Relaxed structures from a DFT study of Cd on Au's site at the coherent twin boundary on (111) in Au (Fm-3m)

They can include metastable forms, forms that only their symmetry keeps from distorting, and reference structures, such as a clean host or a free molecule. Many lattices were held, and may come from another functional. Learned potentials proposed many of the starting structures, and made any amorphous part.

A periodic cell with the fault and a point defect at one site (167 Au and 1 Cd atoms), relaxed in r2SCAN:
168
Lattice="8.7537 -5.054 0 0 10.108 0 0 0 33.4169" pbc="T T T"
Au 5.831 -3.367 2.344
Au 1.458 -0.842 2.348
Au 4.375 -0.84 2.349
Au 7.294 -0.845 2.349
Au 0 1.684 2.348
Au 2.923 1.687 2.344
Au 5.838 1.686 2.349
Au 1.46 4.209 2.349
Au 4.379 4.214 2.349
Au 7.295 4.212 2.348
Au 0 6.733 2.344
Au 2.915 6.739 2.349
Au 7.292 -4.21 4.733
Au 2.914 -1.683 4.736
Au 5.831 -1.683 4.733
Au 1.462 0.844 4.733
Au 4.381 0.846 4.733
Au 7.296 0.837 4.733
Au 0 3.365 4.736
Au 2.923 3.371 4.733
Au 5.839 3.371 4.736
Au 1.458 5.891 4.733
Au 4.373 5.9 4.733
Au 0 8.42 4.733
Au 4.375 -2.526 7.132
Au 7.29 -2.524 7.132
Cd 0 0 7.132
Au 2.923 0.003 7.132
Au 5.836 0 7.132
Au 1.464 2.53 7.132
Au 4.379 2.528 7.132
Au 7.295 2.522 7.132
Au 0 5.052 7.132
Au 2.918 5.054 7.132
Au 5.831 5.057 7.132
Au 1.459 7.576 7.132
Au 7.292 -4.21 9.531
Au 2.914 -1.683 9.527
Au 5.831 -1.683 9.531
Au 1.462 0.844 9.531
Au 4.381 0.846 9.531
Au 7.296 0.837 9.531
Au 0 3.365 9.527
Au 2.923 3.371 9.531
Au 5.839 3.371 9.527
Au 1.458 5.891 9.531
Au 4.373 5.9 9.531
Au 0 8.42 9.531
Au 5.831 -3.367 11.92
Au 1.458 -0.842 11.916
Au 4.375 -0.84 11.914
Au 7.294 -0.845 11.914
Au 0 1.684 11.916
Au 2.923 1.687 11.92
Au 5.838 1.686 11.914
Au 1.46 4.209 11.914
Au 4.379 4.214 11.914
Au 7.295 4.212 11.916
Au 0 6.733 11.92
Au 2.915 6.739 11.914
Au 4.375 -2.526 14.3
Au 7.294 -2.527 14.299
Au 0 0 14.299
Au 2.918 0 14.299
Au 5.836 0 14.298
Au 1.459 2.527 14.299
Au 4.379 2.528 14.3
Au 7.295 2.527 14.299
Au 0 5.052 14.3
Au 2.918 5.054 14.298
Au 5.836 5.054 14.299
Au 1.459 7.581 14.299
Au 7.295 -4.212 16.681
Au 2.917 -1.684 16.681
Au 5.836 -1.685 16.681
Au 1.459 0.842 16.681
Au 4.377 0.842 16.681
Au 7.295 0.843 16.681
Au 0 3.369 16.681
Au 2.918 3.369 16.681
Au 5.836 3.37 16.681
Au 1.459 5.896 16.681
Au 4.377 5.896 16.681
Au 0 8.423 16.681
Au 5.836 -3.369 19.064
Au 1.459 -0.842 19.064
Au 4.377 -0.842 19.063
Au 7.295 -0.842 19.063
Au 0 1.685 19.064
Au 2.918 1.685 19.064
Au 5.836 1.685 19.063
Au 1.459 4.212 19.063
Au 4.377 4.212 19.063
Au 7.295 4.212 19.064
Au 0 6.738 19.064
Au 2.918 6.739 19.063
Au 4.377 -2.527 21.446
Au 7.295 -2.527 21.446
Au 0 0 21.447
Au 2.918 0 21.446
Au 5.836 0 21.446
Au 1.459 2.527 21.446
Au 4.377 2.527 21.446
Au 7.295 2.527 21.446
Au 0 5.054 21.446
Au 2.918 5.054 21.446
Au 5.836 5.054 21.446
Au 1.459 7.581 21.446
Au 7.294 -4.211 23.84
Au 2.918 -1.684 23.84
Au 5.836 -1.685 23.84
Au 1.459 0.843 23.84
Au 4.377 0.842 23.84
Au 7.295 0.843 23.84
Au 0 3.369 23.84
Au 2.917 3.369 23.84
Au 5.836 3.37 23.84
Au 1.459 5.897 23.84
Au 4.377 5.896 23.84
Au 0 8.423 23.84
Au 4.377 -2.527 26.234
Au 7.295 -2.527 26.234
Au 0 0 26.234
Au 2.918 0 26.234
Au 5.836 0 26.234
Au 1.459 2.527 26.234
Au 4.377 2.527 26.234
Au 7.295 2.527 26.234
Au 0 5.054 26.234
Au 2.918 5.054 26.234
Au 5.836 5.054 26.234
Au 1.459 7.581 26.234
Au 5.836 -3.369 28.617
Au 1.459 -0.842 28.616
Au 4.377 -0.842 28.617
Au 7.295 -0.842 28.617
Au 0 1.685 28.616
Au 2.918 1.685 28.617
Au 5.836 1.685 28.617
Au 1.459 4.212 28.617
Au 4.377 4.212 28.617
Au 7.295 4.212 28.616
Au 0 6.738 28.617
Au 2.918 6.739 28.617
Au 7.295 -4.212 30.999
Au 2.917 -1.684 30.999
Au 5.836 -1.685 31
Au 1.459 0.842 30.999
Au 4.377 0.842 31
Au 7.295 0.843 31
Au 0 3.369 30.999
Au 2.918 3.369 31
Au 5.836 3.37 30.999
Au 1.459 5.896 31
Au 4.377 5.896 31
Au 0 8.423 30.999
Au 4.375 -2.526 33.38
Au 7.294 -2.527 33.382
Au 0 0 33.382
Au 2.918 0 33.382
Au 5.836 0 33.382
Au 1.459 2.527 33.382
Au 4.379 2.528 33.38
Au 7.295 2.527 33.382
Au 0 5.052 33.38
Au 2.918 5.054 33.382
Au 5.836 5.054 33.382
Au 1.459 7.581 33.382

A periodic cell with the fault and a point defect at one site (167 Au and 1 Cd atoms), relaxed in r2SCAN:
168
Lattice="8.7537 -5.054 0 0 10.108 0 0 0 33.4169" pbc="T T T"
Au 8.751 -3.368 2.348
Au 2.92 1.686 2.348
Au 1.459 9.263 2.348
Au 5.833 -3.366 2.35
Au 4.375 -0.841 2.351
Au 7.291 -0.841 2.35
Au 5.839 1.688 2.35
Au 1.459 4.209 2.351
Au 4.381 4.213 2.35
Au 7.297 4.213 2.351
Au 0.001 6.735 2.35
Au 2.917 6.735 2.35
Au 5.836 -1.685 4.737
Au 8.752 -1.682 4.737
Cd 1.459 0.842 4.745
Au 4.381 0.843 4.737
Au 7.295 0.842 4.736
Au 2.92 3.372 4.737
Au 5.836 3.369 4.737
Au 8.752 3.366 4.737
Au 1.459 5.896 4.737
Au 4.377 5.896 4.736
Au 7.291 5.896 4.737
Au 2.92 8.42 4.737
Au 4.38 -2.529 7.134
Au 7.298 -2.529 7.136
Au 2.923 -0.003 7.139
Au 5.839 -0.002 7.134
Au 1.459 2.533 7.139
Au 4.374 2.525 7.136
Au 7.291 2.525 7.134
Au 0 5.058 7.134
Au 2.918 5.058 7.134
Au 5.833 5.052 7.134
Au 8.748 5.051 7.139
Au 1.459 7.584 7.136
Au 7.293 -4.211 9.533
Au 5.835 -1.684 9.53
Au 8.752 -1.683 9.533
Au 1.459 0.842 9.531
Au 4.379 0.843 9.533
Au 7.295 0.842 9.53
Au 2.92 3.371 9.533
Au 5.837 3.37 9.53
Au 1.459 5.895 9.53
Au 4.377 5.896 9.53
Au 0 8.421 9.533
Au 2.918 8.421 9.533
Au 5.835 -3.368 11.914
Au 1.459 -0.842 11.914
Au 4.376 -0.842 11.914
Au 7.294 -0.842 11.914
Au 0 1.685 11.914
Au 2.918 1.685 11.914
Au 5.837 1.686 11.914
Au 1.459 4.211 11.914
Au 4.378 4.212 11.914
Au 7.295 4.212 11.914
Au 0 6.737 11.914
Au 2.918 6.737 11.914
Au 4.377 -2.527 14.297
Au 7.295 -2.527 14.297
Au 0 0 14.297
Au 2.918 0 14.297
Au 5.835 0 14.297
Au 1.459 2.527 14.297
Au 4.377 2.527 14.297
Au 7.295 2.527 14.297
Au 0 5.054 14.297
Au 2.918 5.054 14.297
Au 5.836 5.054 14.297
Au 1.459 7.581 14.297
Au 7.295 -4.212 16.679
Au 2.918 -1.685 16.679
Au 5.836 -1.685 16.679
Au 1.459 0.842 16.68
Au 4.377 0.842 16.679
Au 7.295 0.842 16.679
Au 0 3.369 16.679
Au 2.918 3.369 16.679
Au 5.836 3.369 16.679
Au 1.459 5.896 16.679
Au 4.377 5.896 16.679
Au 0 8.423 16.679
Au 5.836 -3.369 19.062
Au 1.459 -0.842 19.063
Au 4.377 -0.842 19.062
Au 7.295 -0.842 19.062
Au 0 1.685 19.063
Au 2.918 1.685 19.063
Au 5.836 1.685 19.062
Au 1.459 4.212 19.062
Au 4.377 4.212 19.062
Au 7.295 4.212 19.062
Au 0 6.739 19.062
Au 2.918 6.739 19.062
Au 4.377 -2.527 21.445
Au 7.295 -2.527 21.445
Au 0 0 21.445
Au 2.918 0 21.445
Au 5.836 0 21.445
Au 1.459 2.527 21.445
Au 4.377 2.527 21.445
Au 7.295 2.527 21.445
Au 0 5.054 21.445
Au 2.918 5.054 21.445
Au 5.836 5.054 21.445
Au 1.459 7.581 21.445
Au 7.295 -4.212 23.84
Au 2.918 -1.685 23.84
Au 5.836 -1.685 23.84
Au 1.459 0.842 23.838
Au 4.377 0.842 23.84
Au 7.295 0.842 23.84
Au 0 3.369 23.84
Au 2.918 3.369 23.84
Au 5.836 3.369 23.84
Au 1.459 5.896 23.84
Au 4.377 5.896 23.84
Au 0 8.423 23.84
Au 4.377 -2.527 26.234
Au 7.295 -2.527 26.233
Au 0 0 26.233
Au 2.918 0 26.233
Au 5.836 0 26.234
Au 1.459 2.527 26.233
Au 4.377 2.527 26.233
Au 7.295 2.527 26.234
Au 0 5.054 26.234
Au 2.918 5.054 26.234
Au 5.836 5.054 26.234
Au 1.459 7.581 26.233
Au 5.836 -3.369 28.617
Au 1.459 -0.842 28.616
Au 4.376 -0.842 28.616
Au 7.295 -0.843 28.617
Au 0 1.685 28.616
Au 2.918 1.685 28.616
Au 5.836 1.685 28.617
Au 1.459 4.211 28.616
Au 4.377 4.211 28.617
Au 7.295 4.212 28.616
Au 0 6.739 28.617
Au 2.918 6.739 28.617
Au 7.295 -4.211 30.999
Au 2.918 -1.685 30.999
Au 5.834 -1.683 30.997
Au 1.459 0.842 30.998
Au 4.377 0.843 30.999
Au 7.295 0.842 30.999
Au 0 3.369 30.999
Au 2.918 3.369 30.999
Au 5.838 3.371 30.997
Au 1.459 5.894 30.997
Au 4.377 5.896 30.999
Au 0 8.423 30.999
Au 4.375 -2.527 33.383
Au 7.29 -2.524 33.377
Au 0.001 0 33.38
Au 2.917 0 33.38
Au 5.834 0.002 33.383
Au 1.459 2.526 33.38
Au 4.382 2.53 33.377
Au 7.297 2.527 33.383
Au -0.001 5.052 33.383
Au 2.919 5.052 33.383
Au 5.837 5.056 33.383
Au 1.459 7.576 33.377

A periodic cell with the fault and a point defect at one site (167 Au and 1 Cd atoms), relaxed in r2SCAN:
168
Lattice="8.7537 -5.054 0 0 10.108 0 0 0 33.4169" pbc="T T T"
Au 5.836 -3.369 2.353
Au 8.75 -3.369 2.354
Au 4.379 -0.845 2.354
Au 7.295 -0.842 2.353
Cd 2.918 1.685 2.354
Au 5.839 1.685 2.354
Au 1.457 4.215 2.354
Au 4.379 4.215 2.354
Au 7.295 4.212 2.353
Au 0 6.739 2.353
Au 2.918 6.739 2.353
Au 1.457 9.263 2.354
Au 2.918 -1.682 4.74
Au 5.84 -1.686 4.74
Au 1.456 0.84 4.744
Au 4.38 0.84 4.744
Au 7.298 0.839 4.74
Au 0.002 3.368 4.74
Au 2.918 3.373 4.744
Au 5.834 3.368 4.74
Au 8.75 3.368 4.74
Au 1.46 5.9 4.74
Au 4.376 5.9 4.74
Au 7.292 5.893 4.74
Au 4.378 -2.525 7.135
Au 7.296 -2.529 7.135
Au 2.918 0.001 7.138
Au 5.841 -0.003 7.141
Au 1.46 2.526 7.138
Au 4.376 2.526 7.138
Au 7.293 2.525 7.135
Au 0.003 5.054 7.135
Au 2.918 5.06 7.141
Au 5.833 5.054 7.135
Au 8.748 5.051 7.141
Au 1.458 7.583 7.135
Au 7.294 -4.211 9.531
Au 2.918 -1.685 9.53
Au 5.836 -1.686 9.531
Au 1.459 0.842 9.531
Au 4.377 0.842 9.531
Au 7.296 0.843 9.531
Au 0 3.369 9.53
Au 2.918 3.37 9.531
Au 5.836 3.369 9.53
Au 1.458 5.897 9.531
Au 4.378 5.897 9.531
Au 0 8.422 9.531
Au 5.836 -3.369 11.914
Au 1.459 -0.842 11.913
Au 4.377 -0.842 11.913
Au 7.295 -0.842 11.912
Au 0 1.685 11.913
Au 2.918 1.685 11.913
Au 5.836 1.685 11.913
Au 1.459 4.212 11.913
Au 4.377 4.212 11.913
Au 7.295 4.212 11.912
Au 0 6.739 11.914
Au 2.918 6.739 11.912
Au 4.377 -2.527 14.296
Au 7.295 -2.527 14.296
Au 0 0 14.296
Au 2.918 0 14.296
Au 5.836 0 14.296
Au 1.459 2.527 14.296
Au 4.377 2.527 14.296
Au 7.295 2.527 14.296
Au 0 5.054 14.296
Au 2.918 5.054 14.296
Au 5.836 5.054 14.296
Au 1.459 7.581 14.296
Au 7.295 -4.211 16.678
Au 2.918 -1.685 16.679
Au 5.836 -1.685 16.678
Au 1.459 0.842 16.679
Au 4.377 0.842 16.679
Au 7.295 0.843 16.678
Au 0 3.369 16.679
Au 2.918 3.369 16.679
Au 5.836 3.369 16.679
Au 1.459 5.896 16.678
Au 4.377 5.896 16.678
Au 0 8.423 16.678
Au 5.836 -3.369 19.062
Au 1.459 -0.842 19.062
Au 4.377 -0.842 19.062
Au 7.295 -0.842 19.062
Au 0 1.685 19.062
Au 2.918 1.685 19.062
Au 5.836 1.685 19.062
Au 1.459 4.212 19.062
Au 4.377 4.212 19.062
Au 7.295 4.212 19.062
Au 0 6.739 19.062
Au 2.918 6.739 19.062
Au 4.377 -2.527 21.445
Au 7.295 -2.527 21.445
Au 0 0 21.445
Au 2.918 0 21.444
Au 5.836 0 21.445
Au 1.459 2.527 21.444
Au 4.377 2.527 21.444
Au 7.295 2.527 21.445
Au 0 5.054 21.445
Au 2.918 5.054 21.445
Au 5.836 5.054 21.445
Au 1.459 7.581 21.445
Au 7.295 -4.211 23.839
Au 2.918 -1.685 23.839
Au 5.836 -1.685 23.839
Au 1.459 0.843 23.838
Au 4.377 0.843 23.838
Au 7.295 0.842 23.839
Au 0 3.369 23.839
Au 2.918 3.369 23.838
Au 5.836 3.369 23.839
Au 1.459 5.896 23.839
Au 4.377 5.896 23.839
Au 0 8.423 23.839
Au 4.377 -2.527 26.233
Au 7.295 -2.527 26.233
Au 0.001 0 26.232
Au 2.918 0 26.232
Au 5.835 0 26.232
Au 1.459 2.527 26.232
Au 4.377 2.527 26.232
Au 7.295 2.527 26.233
Au 0 5.054 26.233
Au 2.918 5.053 26.232
Au 5.836 5.054 26.233
Au 1.459 7.581 26.233
Au 5.836 -3.369 28.615
Au 1.459 -0.843 28.615
Au 4.377 -0.843 28.615
Au 7.293 -0.841 28.613
Au 0 1.685 28.615
Au 2.918 1.685 28.614
Au 5.836 1.685 28.615
Au 1.458 4.212 28.615
Au 4.377 4.212 28.615
Au 7.297 4.213 28.613
Au 0 6.739 28.615
Au 2.918 6.736 28.613
Au 7.296 -4.21 30.999
Au 5.834 -1.684 30.999
Au 8.749 -1.682 30.993
Au 1.459 0.843 30.996
Au 4.376 0.843 30.996
Au 7.293 0.844 30.999
Au 2.918 3.369 30.996
Au 5.841 3.372 30.993
Au 1.458 5.894 30.999
Au 4.378 5.894 30.999
Au 0.002 8.424 30.999
Au 2.918 8.418 30.993
Au 7.292 -2.524 33.383
Au 0.002 0.001 33.384
Au 2.918 -0.003 33.38
Au 5.834 0.001 33.384
Au 8.75 0.001 33.383
Au 1.456 2.529 33.38
Au 4.38 2.529 33.38
Au 7.298 2.53 33.383
Au 2.918 5.051 33.384
Au 5.84 5.055 33.383
Au 1.46 7.577 33.383
Au 4.376 7.577 33.383

A periodic cell with the fault and a point defect at one site (167 Au and 1 Cd atoms), relaxed in r2SCAN:
168
Lattice="8.7537 -5.054 0 0 10.108 0 0 0 33.4169" pbc="T T T"
Au 5.838 -3.371 2.356
Au 1.462 -0.844 2.361
Au 4.38 -0.845 2.357
Au 7.296 -0.838 2.357
Au 0 1.688 2.361
Au 2.916 1.683 2.356
Au 5.832 1.684 2.357
Au 1.458 4.216 2.357
Au 4.374 4.209 2.357
Au 7.292 4.21 2.361
Au 0 6.741 2.356
Au 2.922 6.738 2.357
Au 7.295 -4.212 4.744
Au 2.923 -1.688 4.747
Au 5.838 -1.685 4.741
Au 1.458 0.842 4.744
Au 4.375 0.841 4.741
Au 7.294 0.845 4.741
Au 0 3.375 4.747
Au 2.916 3.369 4.741
Au 5.831 3.366 4.747
Au 1.46 5.899 4.741
Au 4.378 5.894 4.741
Au 0 8.424 4.744
Au 4.379 -2.528 7.137
Au 7.295 -2.527 7.136
Au 0 0 7.137
Au 2.918 0 7.136
Au 5.836 0 7.136
Au 1.459 2.527 7.136
Au 4.374 2.526 7.137
Au 7.294 2.527 7.136
Au 0 5.057 7.137
Au 2.918 5.054 7.136
Au 5.836 5.053 7.136
Au 1.46 7.581 7.136
Au 7.295 -4.212 9.529
Au 2.918 -1.685 9.529
Au 5.836 -1.685 9.529
Au 1.459 0.842 9.529
Au 4.377 0.842 9.529
Au 7.295 0.843 9.529
Au 0 3.37 9.529
Au 2.917 3.369 9.529
Au 5.836 3.369 9.529
Au 1.459 5.897 9.529
Au 4.377 5.896 9.529
Au 0 8.423 9.529
Au 5.836 -3.369 11.912
Au 1.459 -0.842 11.912
Au 4.377 -0.842 11.912
Au 7.295 -0.842 11.912
Au 0 1.685 11.912
Au 2.918 1.685 11.912
Au 5.836 1.685 11.912
Au 1.459 4.212 11.912
Au 4.377 4.212 11.912
Au 7.295 4.212 11.912
Au 0 6.739 11.912
Au 2.918 6.739 11.912
Au 4.377 -2.527 14.295
Au 7.295 -2.527 14.295
Au 0 0 14.295
Au 2.918 0 14.295
Au 5.836 0 14.295
Au 1.459 2.527 14.295
Au 4.377 2.527 14.295
Au 7.295 2.527 14.295
Au 0 5.054 14.295
Au 2.918 5.054 14.295
Au 5.836 5.054 14.295
Au 1.459 7.581 14.295
Au 7.295 -4.212 16.678
Au 2.918 -1.685 16.678
Au 5.836 -1.685 16.678
Au 1.459 0.842 16.678
Au 4.377 0.842 16.678
Au 7.295 0.842 16.678
Au 0 3.369 16.678
Au 2.918 3.369 16.678
Au 5.836 3.369 16.678
Au 1.459 5.896 16.678
Au 4.377 5.896 16.678
Au 0 8.423 16.678
Au 5.836 -3.369 19.061
Au 1.459 -0.842 19.061
Au 4.377 -0.842 19.061
Au 7.295 -0.842 19.061
Au 0 1.685 19.061
Au 2.918 1.685 19.061
Au 5.836 1.685 19.061
Au 1.459 4.212 19.061
Au 4.377 4.212 19.061
Au 7.295 4.212 19.061
Au 0 6.738 19.061
Au 2.918 6.739 19.061
Au 4.377 -2.527 21.444
Au 7.295 -2.527 21.443
Au 0 0 21.444
Au 2.918 0 21.443
Au 5.836 0 21.444
Au 1.459 2.527 21.443
Au 4.377 2.527 21.444
Au 7.295 2.527 21.443
Au 0 5.054 21.444
Au 2.918 5.054 21.444
Au 5.836 5.054 21.443
Au 1.459 7.581 21.443
Au 7.295 -4.212 23.838
Au 2.917 -1.684 23.837
Au 5.836 -1.685 23.838
Au 1.459 0.842 23.838
Au 4.377 0.842 23.838
Au 7.295 0.842 23.838
Au 0 3.368 23.837
Au 2.918 3.369 23.838
Au 5.837 3.37 23.837
Au 1.459 5.896 23.838
Au 4.377 5.896 23.838
Au 0 8.423 23.838
Au 4.375 -2.526 26.229
Au 7.294 -2.527 26.231
Au 0 0 26.23
Au 2.918 0 26.231
Au 5.836 0 26.231
Au 1.46 2.527 26.231
Au 4.379 2.528 26.229
Au 7.295 2.526 26.231
Au 0 5.051 26.229
Au 2.918 5.054 26.231
Au 5.835 5.054 26.231
Au 1.459 7.58 26.231
Au 5.831 -3.367 28.609
Au 1.459 -0.842 28.612
Au 4.375 -0.841 28.615
Au 7.294 -0.844 28.615
Au 0 1.684 28.612
Au 2.923 1.687 28.609
Au 5.838 1.685 28.615
Au 1.46 4.21 28.615
Au 4.378 4.213 28.615
Au 7.295 4.212 28.612
Au 0 6.733 28.609
Au 2.916 6.739 28.615
Au 7.292 -4.21 30.996
Au 2.916 -1.683 31
Au 5.832 -1.684 31
Au 1.462 0.844 30.996
Au 4.38 0.845 31
Au 7.296 0.839 31
Au 0 3.367 31
Au 2.922 3.37 31
Au 5.838 3.371 31
Au 1.458 5.893 31
Au 4.374 5.899 31
Au 0 8.42 30.996
Au 4.377 -2.527 33.386
Au 7.293 -2.524 33.386
Cd 0 0 33.387
Au 2.921 0 33.386
Au 5.836 0 33.386
Au 1.461 2.53 33.386
Au 4.377 2.527 33.386
Au 7.293 2.524 33.386
Au 0 5.054 33.386
Au 2.918 5.054 33.386
Au 5.833 5.054 33.386
Au 1.461 7.578 33.386
